Relaxed surfaces of HfSc5N5 (Cm)

Miller indices refer to the conventional cell with roughly a = 5.5 Å, b = 9.6 Å, c = 5.5 Å, beta = 109.5°. A slab's termination, or an adsorbate's site, needn't be the most stable one. Unless it was free, the lattice is the bulk crystal's, which may come from another functional.

A (131) slab (5 Hf, 25 N and 25 Sc atoms), relaxed in r2SCAN with the first 11 atoms held:
55
Lattice="7.1335 0 0 2.8729 8.5903 0 0 0 24.1788" pbc="T T F"
Sc 1.866 1.741 12.048
Sc 3.255 6.095 12.01
Hf 6.033 0.258 12.081
N 3.947 1.057 12.081
Sc 4.585 3.262 12.104
N 2.504 3.928 12.104
Sc 7.539 4.764 12.08
N 5.37 5.362 12.054
N 8.229 6.83 12.079
N 3.917 8.236 12.088
Sc 6.045 7.506 12.169
Sc 6.141 7.513 7.517
N 3.892 1.073 7.576
N 6.827 2.485 7.593
Sc 4.758 3.168 7.594
Sc 7.444 4.722 7.634
N 5.381 5.374 7.61
Sc 3.289 6.207 7.636
N 8.231 6.792 7.578
N 3.99 8.257 7.6
Sc 6.027 0.337 7.679
Hf 1.777 1.663 7.685
N 6.063 0.347 9.837
N 1.807 1.764 9.758
Sc 6.809 2.515 9.78
N 4.668 3.246 9.797
N 7.481 4.664 9.798
Hf 5.341 5.274 9.844
N 3.258 6.078 9.796
Sc 8.293 6.762 9.814
Sc 3.988 1.173 9.852
Sc 2.483 3.94 9.913
Sc 3.882 8.255 9.878
N 6.071 0.343 14.341
Sc 3.951 1.092 14.263
Hf 2.464 3.849 14.318
N 7.518 4.64 14.347
Sc 5.434 5.315 14.272
Sc 8.174 6.829 14.338
Sc 3.961 8.352 14.307
N 1.785 1.822 14.361
Sc 6.744 2.504 14.402
N 4.61 3.237 14.375
N 6.059 7.497 14.394
Sc 6.148 0.302 16.512
Sc 4.671 3.351 16.526
Sc 7.525 4.665 16.502
Hf 6.01 7.404 16.474
Sc 1.683 1.839 16.568
N 6.773 2.496 16.567
N 2.51 3.947 16.55
N 5.337 5.417 16.561
Sc 3.162 6.077 16.641
N 8.168 6.819 16.597
N 3.959 8.204 16.584

A (10-1) slab (5 Hf, 25 N and 25 Sc atoms), relaxed in r2SCAN with the first 11 atoms held:
55
Lattice="6.3702 0 0 0 9.5795 0 0 0 24.2804" pbc="T T F"
Sc 4.777 0 12.029
Sc 1.56 3.126 12.127
N 6.369 4.79 12.116
Sc 1.56 6.453 12.127
N 0.017 1.58 12.156
N 3.172 1.572 12.151
Sc 4.817 3.108 12.168
Sc 4.817 6.472 12.168
N 0.017 7.999 12.156
N 3.172 8.007 12.151
Hf 1.594 0 12.251
Sc 1.586 0 7.556
N 3.198 1.572 7.647
N 6.359 1.567 7.632
N 3.193 4.79 7.635
N 3.198 8.008 7.647
N 6.359 8.013 7.632
Sc 1.65 3.098 7.692
Sc 4.718 3.128 7.665
Sc 1.65 6.481 7.692
Sc 4.718 6.452 7.665
Hf 4.792 0 7.778
N 4.778 0 9.834
Sc 3.187 4.79 9.778
Sc 3.219 1.674 9.931
Sc 6.345 1.663 9.889
N 1.581 3.204 9.852
N 4.79 3.203 9.869
N 1.581 6.376 9.852
N 4.79 6.376 9.869
Sc 3.219 7.905 9.931
Sc 6.345 7.916 9.889
Hf 6.37 4.79 9.983
Sc 0.001 4.79 14.302
N 1.589 0 14.396
Sc 0.045 1.674 14.411
Sc 3.148 1.654 14.368
N 4.762 3.205 14.446
N 4.762 6.375 14.446
Sc 0.045 7.905 14.411
Sc 3.148 7.926 14.368
N 1.613 3.203 14.451
Hf 3.184 4.79 14.504
N 1.613 6.376 14.451
Sc 1.585 0 16.54
Sc 1.65 3.094 16.636
Sc 4.736 3.099 16.603
N 3.17 4.79 16.613
Sc 1.65 6.485 16.636
Sc 4.736 6.481 16.603
Hf 4.793 0 16.696
N 3.221 1.567 16.662
N 6.334 1.565 16.668
N 3.221 8.013 16.662
N 6.334 8.015 16.668

A (021) slab (3 Hf, 15 N and 15 Sc atoms), relaxed in r2SCAN with the first 11 atoms held:
33
Lattice="5.5379 0 0 0.8969 7.0769 0 0 0 24.9025" pbc="T T F"
Sc 2.714 4.98 11.026
N 1.85 2.992 11.299
Sc 0.819 1.007 11.621
N 0.892 6.002 11.842
Sc 5.483 3.989 12.103
N 4.575 1.928 12.467
Sc 4.621 6.911 12.827
N 3.661 4.888 13.053
Hf 2.835 2.831 13.298
N 1.85 0.853 13.625
Sc 1.853 5.946 13.876
Sc 4.342 1.138 7.599
N 4.455 6.333 7.968
Sc 3.622 4.342 8.151
N 2.78 2.142 8.403
Sc 1.798 0.152 8.647
N 1.87 5.16 8.999
Sc 1.004 3.079 9.235
N 5.495 1.045 9.425
Hf 5.634 6.052 9.741
N 4.616 4.112 10.056
Sc 3.722 2.126 10.393
Sc 5.492 1.734 14.508
N 5.514 6.797 14.874
Sc 4.433 4.852 15.169
N 3.697 2.777 15.455
Sc 2.654 0.747 15.713
N 2.62 5.789 15.943
Sc 1.848 3.685 16.248
N 0.872 1.68 16.522
Hf 0.877 6.56 16.731
N 5.657 4.61 16.987
Sc 4.83 2.694 17.295

A (13-1) slab (4 Hf, 20 N and 20 Sc atoms), relaxed in r2SCAN with the first 16 atoms held:
44
Lattice="6.3702 0 0 1.5897 8.3123 0 0 0 25.3378" pbc="T T F"
N 3.2 0.902 11.363
N 6.355 0.902 11.354
N 1.607 3.692 11.39
N 4.762 3.701 11.394
N 6.365 6.486 11.354
Sc 1.63 1.773 12.618
Sc 4.743 1.817 12.61
Sc 6.367 4.707 12.608
Hf 3.184 4.525 12.736
Sc 1.556 7.436 12.719
Sc 4.813 7.413 12.758
N 1.578 0 14.003
N 3.182 2.785 13.963
N 1.607 5.513 13.973
N 4.762 5.513 13.964
N 6.383 8.303 14
Sc 6.447 6.469 7.638
Hf 1.598 3.736 7.712
Sc 3.134 6.466 7.698
N 4.816 7.281 8.735
N 1.597 2.086 8.834
N 3.095 4.648 8.774
N 6.484 4.642 8.775
N 1.574 7.348 8.801
Sc 1.593 0.205 9.865
Sc 4.825 5.422 9.993
Sc 3.149 2.839 10.126
Hf 6.356 8.198 10.134
Sc 6.423 2.82 10.17
Sc 1.588 5.551 10.156
Sc 3.186 1.039 15.191
Sc 1.599 3.674 15.223
Sc 6.426 6.328 15.201
Sc 3.116 6.384 15.19
Sc 4.724 3.79 15.356
Hf 6.357 0.709 15.483
N 1.578 7.202 16.455
N 1.553 1.876 16.552
N 4.79 1.94 16.603
N 3.078 4.549 16.562
N 6.443 4.566 16.554
Sc 3.106 2.746 17.668
Sc 6.403 2.828 17.676
Sc 1.591 5.532 17.652

A (11-1) slab (3 Hf, 15 N and 15 Sc atoms), relaxed in r2SCAN with the first 11 atoms held:
33
Lattice="5.5325 0 0 1.8347 6.1002 0 0 0 26.5624" pbc="T T F"
Sc 5.002 0.125 11.594
Sc 5.94 3.244 11.639
N 4.13 2.07 12.28
N 5.065 5.146 12.282
Sc 3.182 4.032 12.842
Hf 2.356 0.956 13.043
N 1.408 2.889 13.624
N 2.329 5.969 13.632
Sc 5.121 1.753 14.267
Sc 6.092 4.862 14.296
N 3.227 0.692 14.968
Sc 3.104 0.731 7.649
Sc 4.047 3.777 7.584
N 2.318 2.65 8.241
N 3.227 5.664 8.241
Sc 5.969 1.535 8.71
Hf 1.437 4.555 8.914
N 4.155 0.412 9.5
N 5.078 3.469 9.505
Sc 3.331 2.366 10.217
Sc 4.186 5.359 10.216
N 2.264 4.308 10.869
Sc 2.24 2.628 15.65
Sc 3.174 5.74 15.743
N 0.484 1.543 16.391
N 1.383 4.564 16.398
Sc 4.091 0.433 16.929
Hf 5.165 3.447 17.307
N 3.271 2.368 17.614
N 4.168 5.387 17.664
Sc 1.574 1.309 18.34
Sc 2.391 4.187 18.315
N 6.316 3.084 18.897

A (20-1) slab (4 Hf, 20 N and 20 Sc atoms), relaxed in r2SCAN with the first 17 atoms held:
44
Lattice="7.1335 0 0 -0.7013 7.0989 0 0 0 25.773" pbc="T T F"
N 5.356 1.61 10.847
N 0.377 3.989 10.891
N 2.499 6.331 10.891
Sc 0.382 1.899 11.526
Sc 4.58 6.532 11.526
Hf 2.464 4.231 11.653
N 2.497 2.079 12.238
N 4.608 4.41 12.238
Sc 4.666 2.235 12.815
Sc -0.398 4.554 12.958
Sc 1.861 7.047 12.958
N 4.643 0.124 13.62
N 6.765 2.466 13.62
N 1.787 4.844 13.576
Sc 1.712 2.668 14.255
Sc 3.946 5.133 14.255
Hf 6.73 0.366 14.381
Sc 1.91 0.424 7.625
Sc 6.198 5.156 7.625
N 1.072 5.492 8.213
N 3.866 0.629 8.289
N 6.186 3.189 8.289
Hf 5.913 1.106 8.737
Sc 1.019 3.361 8.916
Sc 3.188 5.754 8.916
N 1.074 1.199 9.426
N 5.344 5.912 9.426
Sc 3.181 1.352 10.229
Sc 5.4 3.801 10.229
Sc 0.359 6.138 10.181
N 1.737 0.541 15.029
N 6.065 5.317 15.029
Sc 1.115 5.453 15.53
Sc 3.876 0.638 15.709
Sc 6.179 3.179 15.709
N 1.114 3.33 16.282
N 3.228 5.663 16.282
N 6.019 1.01 16.361
Sc 1.18 1.288 16.987
Hf 3.099 3.656 16.996
Sc 5.267 5.798 16.987
N 3.207 1.616 17.539
N 5.139 3.748 17.539
Sc 5.135 1.811 18.156

A (12-1) slab (7 Hf, 35 N and 35 Sc atoms), relaxed in r2SCAN with the first 32 atoms held:
77
Lattice="6.3702 0 0 -0.0038 13.1839 0 0 0 27.5395" pbc="T T F"
Hf 3.184 4.964 11.384
Sc 1.63 2.243 11.813
Sc 4.743 2.285 11.796
N 0.013 8.917 11.874
N 3.168 8.927 11.876
N 1.607 6.177 12.4
N 4.762 6.175 12.391
Sc 6.333 12.85 12.436
Sc 3.22 12.836 12.478
N 3.182 3.501 12.931
Sc 4.774 10.153 12.867
Hf 1.59 10 13.029
Sc 3.15 7.321 13.441
N 1.578 0.779 13.521
N 4.794 0.77 13.52
Sc 0.037 7.28 13.458
N 0.013 11.214 14.045
N 3.168 11.211 14.036
Sc 1.63 4.688 14.124
Sc 4.743 4.702 14.082
Sc 3.184 2.005 14.513
N 1.588 8.537 14.576
Hf 0 1.852 14.674
Sc 4.813 12.316 15.103
Sc 1.556 12.357 15.087
N 3.2 5.806 15.165
N 6.355 5.815 15.167
N 1.578 3.064 15.682
N 4.794 3.066 15.691
Sc 3.15 9.738 15.727
Sc 0.037 9.724 15.769
Sc 1.59 7.041 16.158
Sc 4.853 10.891 7.634
Sc 1.541 10.899 7.7
Hf 0.003 8.24 8.262
N 3.214 11.926 8.552
N 6.359 11.996 8.601
N 1.503 9.335 9.123
N 4.885 9.339 9.123
Sc 3.182 2.8 9.225
Sc 0.003 2.8 9.288
Sc 1.598 0.079 9.503
N 6.367 6.846 9.692
Hf 4.764 13.118 9.676
Sc 3.233 10.361 10.163
N 1.62 3.852 10.265
N 4.742 3.856 10.251
Sc 6.355 10.517 10.288
N 3.187 1.165 10.707
N 6.363 1.181 10.7
Sc 1.557 7.834 10.798
Sc 4.825 7.828 10.843
Sc -0.001 5.197 11.075
N 4.759 11.684 11.284
N 0.005 0.358 16.223
Hf 4.79 6.812 16.478
Sc 3.243 4.115 16.738
Sc 6.309 4.158 16.717
N 1.605 10.834 16.855
N 4.752 10.843 16.862
N 3.206 8.119 17.246
Sc 4.79 1.505 17.286
N 6.343 8.118 17.286
Sc 1.542 1.646 17.395
N 4.77 5.203 17.792
Sc -0.003 12.092 17.82
Hf 3.163 11.835 18.14
Sc 1.69 9.155 18.345
Sc 4.695 9.227 18.33
N 3.261 2.645 18.407
N 6.266 2.632 18.417
N 4.748 0.025 18.956
N 1.602 0.101 18.994
Sc 4.78 3.811 19.294
N 3.16 10.201 19.267
Sc 6.295 1.098 19.874
Sc 3.224 1.173 19.862

A (15-2) slab (7 Hf, 35 N and 35 Sc atoms), relaxed in r2SCAN with the first 33 atoms held:
77
Lattice="8.4629 0 0 1.8404 10.4146 0 0 0 27.1538" pbc="T T F"
Sc 9.436 9.622 11.401
Sc 4.622 0.222 11.549
N 2.732 4.869 11.494
N 8.15 5.913 11.726
Sc 1.479 1.24 11.815
N 5.173 6.919 11.986
Sc 6.989 2.154 12.204
N 2.136 7.927 12.289
Hf 3.846 3.184 12.448
N 7.557 8.911 12.512
Sc 0.851 4.19 12.586
Sc 6.399 5.265 12.969
N 8.158 0.512 13.061
Sc 3.426 6.279 13.117
N 5.113 1.556 13.294
Sc 8.745 7.297 13.382
N 2.136 2.562 13.554
Sc 5.792 8.211 13.771
N 7.562 3.57 13.856
Hf 2.649 9.241 14.016
N 4.52 4.553 14.08
Sc 8.118 10.247 14.154
Sc 3.362 0.907 14.537
N 6.961 6.569 14.629
Sc 0.389 1.921 14.685
N 3.916 7.613 14.862
Sc 5.708 2.94 14.95
N 9.402 8.619 15.122
Sc 2.755 3.853 15.339
N 6.366 9.627 15.424
N 1.483 0.196 15.647
Hf 8.075 4.883 15.584
Sc 5.081 5.89 15.722
Sc 5.799 4.755 7.676
Hf 2.803 5.792 7.919
Sc 5.19 7.751 8.355
N 6.853 3.191 8.537
N 3.987 4.248 8.618
N 1.185 5.225 8.936
Sc 2.589 0.388 9.204
N 6.326 6.204 9.156
Hf 8.027 1.624 9.375
N 3.397 7.09 9.363
Sc 5.118 2.503 9.532
Sc 2.207 3.534 9.79
Sc 7.787 4.686 9.86
N 5.623 9.144 9.889
N 2.712 10.315 10.207
Sc 4.557 5.516 10.386
N 6.412 0.938 10.459
Sc 1.599 6.487 10.642
N 3.333 1.787 10.659
N 8.728 2.863 10.886
Hf 6.844 7.547 10.886
Sc 3.82 8.522 10.996
Sc 2.241 6.998 16.137
N 3.945 2.206 16.248
Sc 7.693 7.987 16.231
N 0.886 3.338 16.511
Sc 4.45 9.032 16.511
N 6.345 4.207 16.641
Sc 9.983 9.989 16.778
N 3.349 5.212 16.919
N 8.916 6.324 17.218
Hf 4.908 0.45 17.272
Sc 1.995 1.558 17.331
Sc 7.568 2.618 17.62
Sc 4.682 3.531 17.775
N 2.646 8.415 17.755
Sc 1.657 4.743 17.954
N 8.203 9.36 17.998
N 4.949 10.319 18.149
N 0.234 0.89 18.497
N 5.855 1.866 18.576
Sc 9.341 7.777 18.736
Sc 3.317 9.729 19.23
Sc 6.954 0.375 19.477
